Relaxed surfaces of Tl2Pt2O7 (Fd-3m)

Miller indices refer to the conventional cell with roughly a = 10.2 Å. A slab's termination, or an adsorbate's site, needn't be the most stable one. Unless it was free, the lattice is the bulk crystal's, which may come from another functional.

A (331) slab (70 O, 20 Pt and 20 Tl atoms), relaxed in r2SCAN with the first 46 atoms held:
110
Lattice="7.2042 0 0 3.6021 15.7012 0 0 0 27.8398" pbc="T T F"
O 3.893 11.636 11.667
O 6.914 11.636 11.667
O 5.403 1.639 11.875
O 1.801 1.24 11.969
Tl 0 0 12.261
Tl 3.602 0 12.261
O 3.312 6.544 12.271
O 7.495 6.544 12.271
Pt 1.801 7.851 12.261
Tl 5.403 7.851 12.261
O 3.312 9.157 12.252
O 7.495 9.157 12.252
O 5.403 14.062 12.648
O 9.005 14.462 12.553
O 3.893 4.065 12.855
O 6.914 4.065 12.855
O 9.005 11.583 13.232
Tl 1.801 2.892 13.43
Pt 5.403 2.892 13.43
Pt 3.602 10.743 13.43
Pt 7.204 10.743 13.43
O 5.403 9.903 13.628
O 3.893 1.719 14.005
O 6.914 1.719 14.005
O 1.801 7.424 14.212
O 5.403 7.024 14.306
Tl 3.602 5.785 14.598
Tl 7.204 5.785 14.598
O 3.893 12.329 14.608
O 6.914 12.329 14.608
Pt 5.403 13.635 14.598
Tl 9.005 13.635 14.598
O 3.893 14.941 14.589
O 6.914 14.941 14.589
O 1.801 4.545 14.891
O 5.403 4.145 14.985
O 3.312 9.85 15.192
O 7.495 9.85 15.192
O 1.801 1.666 15.569
Pt 3.602 0.826 15.767
Pt 7.204 0.826 15.767
Tl 5.403 8.677 15.767
Pt 9.005 8.677 15.767
O 9.005 15.688 15.965
O 3.312 7.504 16.342
O 7.495 7.504 16.342
O 5.406 5.377 7.316
O 1.803 5.853 7.287
O 1.798 3.012 7.843
Tl 3.595 4.244 7.776
Tl 7.21 4.242 7.776
O 5.401 2.576 8.023
O 3.316 8.237 8.224
O 7.491 8.237 8.224
Tl 5.405 7.127 8.669
Pt 1.802 7.087 8.786
O 3.326 5.936 9.412
O 7.482 5.937 9.412
O 5.404 11.557 9.547
O 9.006 11.182 9.563
Tl 1.799 1.981 9.824
Tl 3.59 9.982 9.842
Tl 7.217 9.981 9.841
O 3.895 0.868 9.919
O 6.909 0.867 9.918
Pt 5.402 2.104 9.895
O 3.875 3.407 9.975
O 6.93 3.407 9.976
O 5.402 8.753 10.2
O 9.004 8.304 10.348
O 3.899 13.923 10.555
O 6.907 13.923 10.555
O 5.403 5.817 10.933
Tl 9.005 12.858 10.964
Pt 3.601 4.982 11.123
Pt 7.205 4.982 11.123
Pt 5.403 12.791 11.062
O 1.801 4.145 11.32
O 5.403 13.202 16.63
O 9.005 12.845 16.696
Pt 5.403 3.669 16.84
O 3.879 4.995 16.853
O 6.927 4.995 16.853
Tl 3.54 11.431 16.87
Tl 7.266 11.431 16.87
O 3.933 2.402 16.964
O 6.873 2.402 16.964
Tl 1.801 3.654 16.96
O 9.005 9.911 17.318
O 5.403 10.246 17.328
O 3.904 15.642 17.49
O 6.902 15.642 17.49
O 5.403 7.36 17.966
Pt 3.551 6.536 18.097
Pt 7.255 6.536 18.098
Pt 5.403 14.539 18.094
Tl 9.005 14.619 18.146
O 1.801 5.664 18.337
O 3.927 13.799 19.137
O 6.88 13.799 19.137
O 3.293 7.755 19.544
O 7.513 7.755 19.544
Tl 5.403 9.092 19.562
O 9.005 12.609 19.628
Pt 3.591 11.992 19.747
Pt 7.215 11.992 19.747
Pt 9.005 8.947 19.945
O 5.403 11.421 19.921
O 3.263 10.153 20.286
O 7.543 10.153 20.286
